Relaxed structures: Cd0.0625Mg0.9375Se0.6875Te0.3125/AlSb on InAs(110)

Each layer is strained to the substrate's lattice, and an alloy is one quasirandom cell.

Bulk Cd0.0625Mg0.9375Se0.6875Te0.3125, strained in its (110) plane (1 Cd, 15 Mg, 11 Se and 5 Te atoms), relaxed in r2SCAN+rVV10:
32
Lattice="8.6069 0 0 0 12.172 0 0 0 8.6454" pbc="T T T"
Te 6.412 4.575 1.043
Cd 0.005 12.055 1.006
Te 2.188 4.555 1.06
Mg 4.294 6.33 1.079
Se 2.244 10.612 1.089
Se 6.365 10.598 1.094
Mg 4.299 12.165 1.094
Mg 0.002 6.208 1.205
Mg 6.308 2.946 3.229
Mg 2.171 9.177 3.243
Se 4.279 1.396 3.266
Te 0.013 1.458 3.306
Mg 2.293 3.018 3.34
Se 0.009 7.735 3.272
Se 4.285 7.697 3.278
Mg 6.429 9.164 3.279
Mg 0.115 6.096 5.278
Se 2.192 4.566 5.398
Te 6.415 4.585 5.412
Mg 4.189 6.21 5.416
Se 2.191 10.647 5.386
Se 6.412 10.644 5.408
Mg 4.302 12.124 5.411
Mg 8.606 11.999 5.527
Mg 2.171 2.951 7.437
Se 0.023 1.462 7.501
Mg 6.432 2.834 7.546
Te 0.035 7.7 7.534
Se 4.295 7.693 7.534
Se 4.271 1.411 7.552
Mg 6.354 9.218 7.552
Mg 2.29 9.269 7.551

A superlattice of the two layers (32 Al, 2 Cd, 30 Mg, 32 Sb, 22 Se and 10 Te atoms), relaxed in r2SCAN:
128
Lattice="8.6069 0 0 0 12.172 0 0 0 34.8734" pbc="T T T"
Cd 0.002 12.034 0.897
Te 2.164 4.465 1.133
Te 6.444 4.473 1.081
Se 2.198 10.454 1.059
Se 6.407 10.45 1.092
Mg 4.297 11.987 1.11
Mg 0.005 6.19 1.172
Mg 4.299 6.213 1.199
Mg 6.327 2.711 3.211
Se 4.271 1.21 3.297
Te 0.031 1.253 3.347
Se 0.018 7.579 3.33
Mg 2.151 9.034 3.258
Mg 6.451 8.995 3.287
Mg 2.283 2.83 3.371
Se 4.281 7.575 3.381
Mg 0.113 5.914 5.307
Se 2.199 4.395 5.418
Te 6.412 4.398 5.378
Se 2.197 10.482 5.411
Se 6.41 10.481 5.416
Mg 4.303 11.969 5.443
Mg 4.195 6.043 5.471
Mg 0.001 11.82 5.565
Se 0.025 1.285 7.541
Mg 6.449 2.674 7.54
Mg 2.159 2.776 7.459
Se 4.278 1.257 7.578
Te 0.01 7.529 7.556
Se 4.289 7.52 7.586
Mg 2.273 9.085 7.565
Mg 6.329 9.065 7.559
Te 2.184 4.38 9.726
Te 6.419 4.388 9.713
Se 2.243 10.443 9.739
Se 6.364 10.447 9.738
Cd 0.01 11.903 9.711
Mg 4.295 6.148 9.762
Mg 4.29 11.999 9.752
Mg 0.002 6.04 9.87
Se 4.274 1.218 11.936
Mg 6.314 2.743 11.898
Se 4.287 7.538 11.95
Se 0.014 7.57 11.935
Mg 2.166 9.024 11.891
Mg 6.439 9.002 11.897
Te 0.025 1.272 12.042
Mg 2.295 2.846 12.003
Mg 0.113 5.902 13.909
Se 2.198 4.406 14.035
Se 2.199 10.476 14.032
Se 6.41 10.476 14.02
Te 6.419 4.403 14.062
Mg 4.199 6.024 14.061
Mg 4.304 11.967 14.089
Mg 0.001 11.811 14.269
Se 0.027 1.356 16.239
Se 4.276 1.361 16.202
Mg 2.152 2.91 16.165
Te 0.014 7.511 16.175
Se 4.288 7.473 16.227
Mg 2.281 9.091 16.189
Mg 6.326 9.061 16.161
Mg 6.455 2.791 16.311
Sb 2.166 4.633 18.34
Sb 6.444 10.786 18.332
Al 0.007 0.121 18.381
Al 4.295 0.142 18.377
Sb 6.44 4.64 18.374
Al 4.299 6.187 18.356
Sb 2.162 10.781 18.368
Al 0.004 6.127 18.457
Sb 4.307 1.689 20.548
Sb 8.604 1.696 20.533
Sb 4.306 7.766 20.51
Sb 8.604 7.773 20.549
Al 2.159 3.235 20.584
Al 6.448 3.245 20.611
Al 2.156 9.318 20.573
Al 6.451 9.33 20.551
Al 0 0.177 22.726
Al 4.304 0.168 22.74
Al 4.304 6.275 22.732
Sb 2.15 4.734 22.778
Sb 6.457 4.737 22.8
Al 0 6.282 22.762
Sb 2.15 10.802 22.779
Sb 6.457 10.801 22.77
Sb 0.001 1.677 24.929
Sb 4.303 1.673 24.944
Sb 4.303 7.774 24.939
Al 2.153 3.222 24.968
Al 6.454 3.217 24.978
Sb 0.001 7.777 24.966
Al 2.153 9.317 24.985
Al 6.455 9.316 24.981
Al 0.001 0.178 27.128
Al 4.303 6.271 27.138
Al 4.303 0.183 27.153
Sb 2.153 4.726 27.165
Sb 6.454 4.728 27.165
Al 0.001 6.267 27.157
Sb 2.153 10.81 27.189
Sb 6.454 10.809 27.189
Sb 0.001 1.692 29.312
Sb 4.303 1.692 29.347
Sb 4.303 7.76 29.344
Al 2.152 3.236 29.372
Al 6.455 3.233 29.361
Sb 0.001 7.757 29.363
Al 2.152 9.302 29.392
Al 6.455 9.302 29.397
Al 0.001 0.171 31.484
Al 4.303 0.189 31.539
Sb 2.152 4.734 31.584
Sb 6.455 4.737 31.561
Al 0.001 6.293 31.586
Al 4.303 6.285 31.558
Sb 2.156 10.813 31.591
Sb 6.451 10.814 31.6
Sb 8.605 1.64 33.675
Al 2.186 3.115 33.694
Al 6.423 3.121 33.662
Sb 4.307 1.561 33.801
Sb 4.306 7.74 33.77
Sb 8.605 7.77 33.788
Al 2.166 9.264 33.767
Al 6.441 9.272 33.785
